Relaxed structures: Ag(111) on Sr-ended SrHfO3(101) (orthorhombic perovskite structure)

The metal film is strained to fit the substrate, and the learned potential PET-MAD placed it. DFT then relaxed the substrate's upper half and the film's two nearest planes, with the rest of the film rigid.

The substrate's slab alone (24 Hf, 72 O and 24 Sr atoms), relaxed in r2SCAN+rVV10:
120
Lattice="0 8.1393 0 -16.3127 0 0 0 0 31.3498" pbc="T T F"
O -14.279 2.038 5.5
O -6.122 2.038 5.5
O -10.022 6.107 5.634
O -1.865 6.107 5.634
O -12.189 4.129 5.71
O -4.033 4.129 5.71
O -12.189 8.087 5.711
O -4.033 8.087 5.711
Hf -14.206 0.064 5.914
Hf -6.05 0.064 5.914
Hf -14.206 4.012 5.914
Hf -6.05 4.012 5.914
Hf -10.172 4.103 5.939
Hf -2.015 4.103 5.939
Hf -10.172 8.111 5.94
Hf -2.015 8.111 5.94
O -16.268 0.047 6.132
O -8.111 0.047 6.132
O -10.167 2.037 6.118
O -2.011 2.037 6.118
O -16.268 4.029 6.132
O -8.111 4.029 6.132
O -14.287 6.108 6.062
O -6.13 6.108 6.062
Sr -12.261 6.106 7.646
Sr -4.105 6.106 7.646
Sr -16.299 6.106 7.68
Sr -8.143 6.106 7.68
O -14 0.319 7.849
O -5.844 0.319 7.849
Sr -16.205 2.038 7.774
Sr -8.049 2.038 7.774
O -13.999 3.756 7.849
O -5.843 3.756 7.849
Sr -12.064 2.037 7.86
Sr -3.907 2.037 7.86
O -10.411 4.36 7.866
O -2.255 4.36 7.866
O -10.41 7.851 7.866
O -2.254 7.851 7.866
O -9.921 2.035 9.518
O -1.764 2.035 9.518
O -13.878 6.105 9.631
O -5.722 6.105 9.631
O -16.262 4.385 9.659
O -8.105 4.385 9.659
O -16.262 7.824 9.66
O -8.106 7.824 9.66
Hf -14.231 0.005 9.916
Hf -10.134 0.008 9.923
Hf -6.075 0.005 9.916
Hf -1.977 0.008 9.923
Hf -14.231 4.066 9.915
Hf -10.134 4.063 9.923
Hf -6.074 4.066 9.915
Hf -1.978 4.063 9.923
O -14.573 2.035 10.115
O -6.416 2.035 10.115
O -12.185 0.301 10.154
O -4.029 0.301 10.154
O -12.185 3.768 10.154
O -4.029 3.768 10.154
O -10.372 6.104 10.237
O -2.215 6.104 10.237
Sr -12.3 6.105 11.825
Sr -8.174 6.105 11.783
Sr -4.144 6.105 11.825
Sr -0.018 6.105 11.783
O -9.904 0.316 11.934
O -1.747 0.316 11.934
O -9.904 3.755 11.934
O -1.747 3.755 11.934
O -14.447 4.372 11.94
O -6.29 4.372 11.94
O -14.447 7.838 11.941
O -6.291 7.838 11.941
Sr -12.066 2.035 11.977
Sr -3.909 2.035 11.977
Sr -16.172 2.035 12.051
Sr -8.016 2.035 12.051
O -13.914 2.035 13.694
O -5.757 2.035 13.694
O -9.741 6.105 13.735
O -1.584 6.105 13.735
O -12.177 4.447 13.787
O -4.02 4.447 13.787
O -12.176 7.763 13.787
O -4.02 7.763 13.787
Hf -10.142 0.013 14.013
Hf -1.986 0.013 14.013
Hf -14.213 4.091 14.027
Hf -10.142 4.058 14.013
Hf -6.056 4.091 14.027
Hf -1.986 4.058 14.013
Hf -14.213 8.119 14.027
Hf -6.056 8.119 14.027
O -16.25 0.373 14.178
O -8.094 0.373 14.178
O -10.564 2.035 14.175
O -2.408 2.035 14.175
O -16.25 3.698 14.178
O -8.094 3.698 14.178
O -14.524 6.105 14.372
O -6.368 6.105 14.372
Sr -12.159 6.105 15.809
Sr -8.392 6.105 15.838
Sr -4.003 6.105 15.809
Sr -0.236 6.105 15.838
Sr -12.252 2.036 15.936
Sr -4.096 2.036 15.936
O -14.031 0.348 16.026
O -5.875 0.348 16.026
Sr -15.943 2.035 15.951
Sr -7.787 2.035 15.951
O -14.032 3.724 16.026
O -5.875 3.724 16.026
O -10.268 4.402 16.007
O -2.112 4.402 16.007
O -10.268 7.808 16.007
O -2.112 7.808 16.007

The strained film alone (68 Ag atoms), relaxed in r2SCAN+rVV10:
68
Lattice="0 8.1393 0 -16.3127 0 0 0 0 31.3498" pbc="T T F"
Ag -16.008 0.184 18.468
Ag -2.574 0.662 18.468
Ag -5.453 1.141 18.468
Ag -8.332 1.62 18.468
Ag -11.21 2.099 18.468
Ag -14.089 2.577 18.468
Ag -0.655 3.056 18.468
Ag -3.534 3.535 18.468
Ag -6.413 4.014 18.468
Ag -9.291 4.493 18.468
Ag -12.17 4.971 18.468
Ag -15.049 5.45 18.468
Ag -1.615 5.929 18.468
Ag -4.494 6.408 18.468
Ag -7.372 6.886 18.468
Ag -10.251 7.365 18.468
Ag -13.13 7.844 18.468
Ag -7.044 0.429 20.719
Ag -9.922 0.908 20.719
Ag -12.801 1.387 20.719
Ag -15.68 1.866 20.719
Ag -2.246 2.344 20.719
Ag -5.125 2.823 20.719
Ag -8.003 3.302 20.719
Ag -10.882 3.781 20.719
Ag -13.761 4.26 20.719
Ag -0.327 4.738 20.719
Ag -3.205 5.217 20.719
Ag -6.084 5.696 20.719
Ag -8.963 6.175 20.719
Ag -11.842 6.653 20.719
Ag -14.72 7.132 20.719
Ag -1.286 7.611 20.719
Ag -4.165 8.09 20.719
Ag -11.517 0.192 22.967
Ag -14.396 0.671 22.967
Ag -0.962 1.149 22.967
Ag -3.84 1.628 22.967
Ag -6.719 2.107 22.967
Ag -9.598 2.586 22.967
Ag -12.476 3.065 22.967
Ag -15.355 3.543 22.967
Ag -1.921 4.022 22.967
Ag -4.8 4.501 22.967
Ag -7.679 4.98 22.967
Ag -10.557 5.458 22.967
Ag -13.436 5.937 22.967
Ag -0.002 6.416 22.967
Ag -2.881 6.895 22.967
Ag -5.76 7.373 22.967
Ag -8.638 7.852 22.967
Ag -15.995 0.032 25.32
Ag -2.561 0.511 25.32
Ag -5.44 0.99 25.32
Ag -8.318 1.469 25.32
Ag -11.197 1.947 25.32
Ag -14.076 2.426 25.32
Ag -0.642 2.905 25.32
Ag -3.521 3.384 25.32
Ag -6.399 3.862 25.32
Ag -9.278 4.341 25.32
Ag -12.157 4.82 25.32
Ag -15.035 5.299 25.32
Ag -1.601 5.778 25.32
Ag -4.48 6.256 25.32
Ag -7.359 6.735 25.32
Ag -10.238 7.214 25.32
Ag -13.116 7.693 25.32
